Relaxed structures from a DFT study of Ti(HN(CH3)2)Cp(NH) adsorbed on N/Ti-terminated TiN(100)

They can include metastable forms and reference structures, such as a clean host or a free molecule. Learned potentials proposed many of the starting structures, and made any amorphous part.

A slab (C7H13N62Ti61), relaxed in rev-vdW-DF2 with the first 60 atoms held:
143
Lattice="12.3329 0 0 -5.8037 10.882 0 0 0 25" pbc="T T F"
N 0.01 0 6
Ti 7.627 0.363 6
N 2.912 0.726 6
Ti 10.529 1.088 6
N 5.814 1.451 6
Ti 1.098 1.814 6
N 8.716 2.176 6
Ti 4 2.539 6
N -0.715 2.902 6
Ti 6.902 3.265 6
N 2.186 3.627 6
Ti 9.804 3.99 6
N 5.088 4.353 6
Ti 0.373 4.715 6
N 7.99 5.078 6
Ti 3.275 5.441 6
N -1.441 5.804 6
Ti 6.177 6.167 6
N 1.461 6.529 6
Ti -3.255 6.892 6
N 4.363 7.255 6
Ti -0.353 7.617 6
N 7.265 7.98 6
Ti 2.549 8.343 6
N -2.166 8.706 6
Ti 5.451 9.068 6
N 0.736 9.431 6
Ti -3.98 9.794 6
N 3.637 10.156 6
Ti -1.078 10.519 6
Ti 0.01 0 8.115
N 7.627 0.363 8.115
Ti 2.912 0.726 8.115
N 10.529 1.088 8.115
Ti 5.814 1.451 8.115
N 1.098 1.814 8.115
Ti 8.716 2.176 8.115
N 4 2.539 8.115
Ti -0.715 2.902 8.115
N 6.902 3.265 8.115
Ti 2.186 3.627 8.115
N 9.804 3.99 8.115
Ti 5.088 4.353 8.115
N 0.373 4.715 8.115
Ti 7.99 5.078 8.115
N 3.275 5.441 8.115
Ti -1.441 5.804 8.115
N 6.177 6.167 8.115
Ti 1.461 6.529 8.115
N -3.255 6.892 8.115
Ti 4.363 7.255 8.115
N -0.353 7.617 8.115
Ti 7.265 7.98 8.115
N 2.549 8.343 8.115
Ti -2.166 8.706 8.115
N 5.451 9.068 8.115
Ti 0.736 9.431 8.115
N -3.98 9.794 8.115
Ti 3.637 10.156 8.115
N -1.078 10.519 8.115
N 0.002 0.004 10.247
Ti 7.63 0.386 10.222
N 2.91 0.725 10.239
Ti 10.498 1.107 10.235
Ti 1.098 1.81 10.213
Ti 4.01 2.54 10.224
N -0.717 2.902 10.245
N 2.186 3.626 10.239
Ti 9.783 3.976 10.217
Ti 0.373 4.718 10.215
N 7.985 5.073 10.239
Ti 3.273 5.443 10.222
N -1.443 5.802 10.239
Ti 6.177 6.16 10.23
N 1.459 6.532 10.243
Ti -3.255 6.895 10.226
N 4.363 7.256 10.245
Ti -0.353 7.621 10.218
N 7.264 7.981 10.24
Ti 2.548 8.342 10.218
N -2.164 8.705 10.247
Ti 5.454 9.069 10.216
N 0.738 9.436 10.246
Ti -3.975 9.789 10.219
N 3.635 10.158 10.247
Ti -1.079 10.523 10.228
N 5.818 1.455 10.263
N 8.716 2.174 10.256
N 5.095 4.35 10.26
Ti 6.924 3.248 10.365
Ti 0.004 0.005 12.235
Ti 2.892 0.726 12.23
Ti -0.71 2.905 12.234
Ti 2.169 3.622 12.227
Ti 8.003 5.105 12.245
Ti -1.413 5.812 12.222
Ti 1.466 6.528 12.237
Ti 4.361 7.268 12.237
Ti 7.256 7.997 12.232
Ti -2.164 8.715 12.238
Ti 0.74 9.411 12.236
Ti 3.635 10.151 12.236
N 7.621 0.334 12.347
Ti 5.786 1.404 12.285
N 9.829 4.018 12.338
Ti 5.036 4.386 12.266
N 10.554 1.073 12.383
N 1.096 1.814 12.391
N 3.976 2.537 12.359
N 0.371 4.719 12.391
N 3.269 5.441 12.408
N 6.171 6.186 12.399
N -3.25 6.901 12.414
N -0.35 7.618 12.393
N 2.547 8.343 12.393
N 5.45 9.07 12.394
N -3.984 9.795 12.393
N -1.085 10.515 12.408
Ti 8.749 2.17 12.455
N 6.892 3.279 12.49
H 8.701 5.782 14.2
N 8.669 2.25 14.488
Ti 7.157 3.302 14.519
H 4.919 1.109 14.593
H 4.024 3.673 14.739
N 8.286 5.305 15.032
H 9.141 1.579 15.1
H 6.615 6.607 15.111
C 5.362 1.917 15.179
C 4.862 3.255 15.292
H -2.225 4.266 15.26
C 7.53 6.404 15.684
H 8.145 7.321 15.726
C 9.489 4.962 15.838
C 6.395 1.762 16.148
H -2.272 5.874 16.086
H 6.971 0.856 16.314
C 5.596 3.904 16.306
H 5.441 4.931 16.625
H 7.268 6.114 16.708
C 6.544 2.988 16.84
H 9.179 4.468 16.768
H 7.258 3.189 17.636

A slab (C7H13N62Ti61), relaxed in rev-vdW-DF2 with the first 60 atoms held:
143
Lattice="12.3329 0 0 -5.8037 10.882 0 0 0 25" pbc="T T F"
N 0.01 0 6
Ti 7.627 0.363 6
N 2.912 0.726 6
Ti 10.529 1.088 6
N 5.814 1.451 6
Ti 1.098 1.814 6
N 8.716 2.176 6
Ti 4 2.539 6
N -0.715 2.902 6
Ti 6.902 3.265 6
N 2.186 3.627 6
Ti 9.804 3.99 6
N 5.088 4.353 6
Ti 0.373 4.715 6
N 7.99 5.078 6
Ti 3.275 5.441 6
N -1.441 5.804 6
Ti 6.177 6.167 6
N 1.461 6.529 6
Ti -3.255 6.892 6
N 4.363 7.255 6
Ti -0.353 7.617 6
N 7.265 7.98 6
Ti 2.549 8.343 6
N -2.166 8.706 6
Ti 5.451 9.068 6
N 0.736 9.431 6
Ti -3.98 9.794 6
N 3.637 10.156 6
Ti -1.078 10.519 6
Ti 0.01 0 8.115
N 7.627 0.363 8.115
Ti 2.912 0.726 8.115
N 10.529 1.088 8.115
Ti 5.814 1.451 8.115
N 1.098 1.814 8.115
Ti 8.716 2.176 8.115
N 4 2.539 8.115
Ti -0.715 2.902 8.115
N 6.902 3.265 8.115
Ti 2.186 3.627 8.115
N 9.804 3.99 8.115
Ti 5.088 4.353 8.115
N 0.373 4.715 8.115
Ti 7.99 5.078 8.115
N 3.275 5.441 8.115
Ti -1.441 5.804 8.115
N 6.177 6.167 8.115
Ti 1.461 6.529 8.115
N -3.255 6.892 8.115
Ti 4.363 7.255 8.115
N -0.353 7.617 8.115
Ti 7.265 7.98 8.115
N 2.549 8.343 8.115
Ti -2.166 8.706 8.115
N 5.451 9.068 8.115
Ti 0.736 9.431 8.115
N -3.98 9.794 8.115
Ti 3.637 10.156 8.115
N -1.078 10.519 8.115
Ti 7.627 0.359 10.213
Ti 10.539 1.088 10.224
N 5.812 1.452 10.245
N 8.715 2.175 10.24
Ti 3.98 2.526 10.217
Ti 6.902 3.267 10.215
N 2.181 3.622 10.24
Ti 9.802 3.992 10.221
N 5.086 4.351 10.239
Ti 0.373 4.709 10.229
N 7.988 5.081 10.243
Ti 3.274 5.444 10.226
N -1.441 5.805 10.245
Ti 6.176 6.169 10.218
N 1.46 6.529 10.239
Ti -3.255 6.891 10.217
N 4.366 7.254 10.247
Ti -0.35 7.618 10.216
N 7.267 7.985 10.246
Ti 2.554 8.337 10.219
N -2.169 8.707 10.247
Ti 5.451 9.072 10.228
N 0.728 9.435 10.247
Ti -3.978 9.817 10.222
N 3.636 10.156 10.239
Ti -1.11 10.537 10.235
N 0.015 0.004 10.263
N 2.913 0.723 10.256
N -0.709 2.898 10.261
Ti 1.12 1.796 10.366
Ti 5.819 1.454 12.234
Ti 8.699 2.171 12.227
Ti 2.199 3.654 12.245
Ti 5.115 4.36 12.223
Ti 7.995 5.077 12.237
Ti -1.443 5.817 12.237
Ti 1.452 6.545 12.232
Ti 4.364 7.263 12.238
Ti 7.269 7.96 12.235
Ti -2.168 8.7 12.236
Ti 0.73 9.435 12.235
Ti 3.617 10.156 12.229
N 4.026 2.567 12.337
Ti -0.768 2.935 12.266
N -3.986 9.764 12.347
Ti 6.511 10.835 12.288
N 7.625 0.363 12.39
N 10.505 1.086 12.36
N 6.9 3.268 12.391
N 9.798 3.99 12.409
N 0.367 4.734 12.398
N 3.278 5.449 12.416
N 6.179 6.167 12.393
N -3.257 6.892 12.393
N -0.354 7.619 12.394
N 2.545 8.343 12.393
N 5.444 9.063 12.406
N -1.052 10.504 12.382
Ti 2.947 0.719 12.453
N 1.089 1.828 12.491
H 2.874 4.319 14.219
N 2.877 0.802 14.485
Ti 1.349 1.83 14.522
H 5.64 10.514 14.556
H 10.559 2.195 14.781
N 2.446 3.848 15.048
H 3.353 0.131 15.095
H 0.752 5.123 15.085
C 11.898 0.424 15.155
C -0.933 1.759 15.315
H 4.272 2.827 15.327
C 1.664 4.944 15.671
H 2.262 5.872 15.707
C 3.636 3.526 15.882
C 0.606 0.238 16.11
H 4.196 4.446 16.13
H -4.621 10.209 16.241
C -0.19 2.374 16.344
H -0.342 3.389 16.7
H 1.395 4.666 16.698
C 0.762 1.441 16.84
H 3.309 3.042 16.812
H 1.483 1.616 17.635

A slab (C7H13N62Ti61), relaxed in rev-vdW-DF2 with the first 60 atoms held:
143
Lattice="12.3329 0 0 -5.8037 10.882 0 0 0 25" pbc="T T F"
N 0.01 0 6
Ti 7.627 0.363 6
N 2.912 0.726 6
Ti 10.529 1.088 6
N 5.814 1.451 6
Ti 1.098 1.814 6
N 8.716 2.176 6
Ti 4 2.539 6
N -0.715 2.902 6
Ti 6.902 3.265 6
N 2.186 3.627 6
Ti 9.804 3.99 6
N 5.088 4.353 6
Ti 0.373 4.715 6
N 7.99 5.078 6
Ti 3.275 5.441 6
N -1.441 5.804 6
Ti 6.177 6.167 6
N 1.461 6.529 6
Ti -3.255 6.892 6
N 4.363 7.255 6
Ti -0.353 7.617 6
N 7.265 7.98 6
Ti 2.549 8.343 6
N -2.166 8.706 6
Ti 5.451 9.068 6
N 0.736 9.431 6
Ti -3.98 9.794 6
N 3.637 10.156 6
Ti -1.078 10.519 6
Ti 0.01 0 8.115
N 7.627 0.363 8.115
Ti 2.912 0.726 8.115
N 10.529 1.088 8.115
Ti 5.814 1.451 8.115
N 1.098 1.814 8.115
Ti 8.716 2.176 8.115
N 4 2.539 8.115
Ti -0.715 2.902 8.115
N 6.902 3.265 8.115
Ti 2.186 3.627 8.115
N 9.804 3.99 8.115
Ti 5.088 4.353 8.115
N 0.373 4.715 8.115
Ti 7.99 5.078 8.115
N 3.275 5.441 8.115
Ti -1.441 5.804 8.115
N 6.177 6.167 8.115
Ti 1.461 6.529 8.115
N -3.255 6.892 8.115
Ti 4.363 7.255 8.115
N -0.353 7.617 8.115
Ti 7.265 7.98 8.115
N 2.549 8.343 8.115
Ti -2.166 8.706 8.115
N 5.451 9.068 8.115
Ti 0.736 9.431 8.115
N -3.98 9.794 8.115
Ti 3.637 10.156 8.115
N -1.078 10.519 8.115
Ti 7.628 0.366 10.213
Ti 10.561 1.07 10.235
N 5.815 1.451 10.239
Ti 1.096 1.79 10.222
N 8.723 2.172 10.247
Ti 4 2.535 10.228
N -0.713 2.9 10.247
Ti 6.897 3.27 10.219
N 2.184 3.622 10.246
Ti 9.801 3.989 10.216
N 5.085 4.353 10.247
Ti 0.373 4.716 10.217
N 7.991 5.078 10.24
Ti 3.274 5.438 10.218
N -1.441 5.802 10.245
Ti 6.177 6.163 10.226
N 1.463 6.527 10.243
Ti -3.255 6.898 10.229
N 4.365 7.257 10.239
Ti -0.351 7.616 10.222
N 7.27 7.985 10.24
Ti 2.549 8.34 10.215
Ti 5.472 9.082 10.217
N 0.736 9.432 10.24
N 3.639 10.156 10.245
Ti -1.088 10.518 10.224
N 0.009 0.003 10.256
N 2.907 0.721 10.264
N -2.173 8.709 10.261
Ti -4.003 9.811 10.366
Ti 5.834 1.45 12.229
Ti 8.721 2.172 12.235
Ti -0.714 2.907 12.236
Ti 2.182 3.647 12.236
Ti 5.086 4.343 12.238
Ti 7.999 5.062 12.232
Ti -1.439 5.79 12.237
Ti 1.456 6.53 12.237
Ti 4.335 7.247 12.222
Ti 7.252 7.953 12.245
Ti 0.752 9.436 12.228
Ti 3.632 10.153 12.234
Ti 2.94 0.772 12.286
N 1.104 1.843 12.347
Ti -2.115 8.672 12.266
N 5.425 9.04 12.338
N 7.63 0.363 12.391
N 10.504 1.103 12.383
N 4.007 2.543 12.408
N 6.906 3.263 12.393
N 9.805 3.988 12.394
N 0.375 4.715 12.393
N 3.272 5.44 12.393
N 6.172 6.158 12.414
N -3.249 6.872 12.399
N -0.347 7.617 12.409
N 2.551 8.339 12.391
N -1.054 10.52 12.36
Ti 12.308 0.007 12.454
N -3.971 9.779 12.492
H 6.542 7.297 14.21
Ti -4.237 9.765 14.522
N -5.752 10.812 14.487
H 3.847 1.034 14.562
H -1.119 9.336 14.784
N 6.968 7.763 15.042
H 11.915 0.604 15.097
H 8.643 6.464 15.098
C 3.378 0.251 15.162
H 5.15 8.803 15.297
C -1.954 9.788 15.316
H 7.117 5.735 15.701
C 7.727 6.655 15.674
C 5.775 8.103 15.864
C 2.34 0.455 16.115
H 5.205 7.19 16.114
H 1.781 1.377 16.248
C -2.71 9.185 16.344
H 7.989 6.927 16.704
H -2.576 8.169 16.701
H 6.097 8.591 16.793
C -3.643 10.135 16.842
H -4.369 9.972 17.636
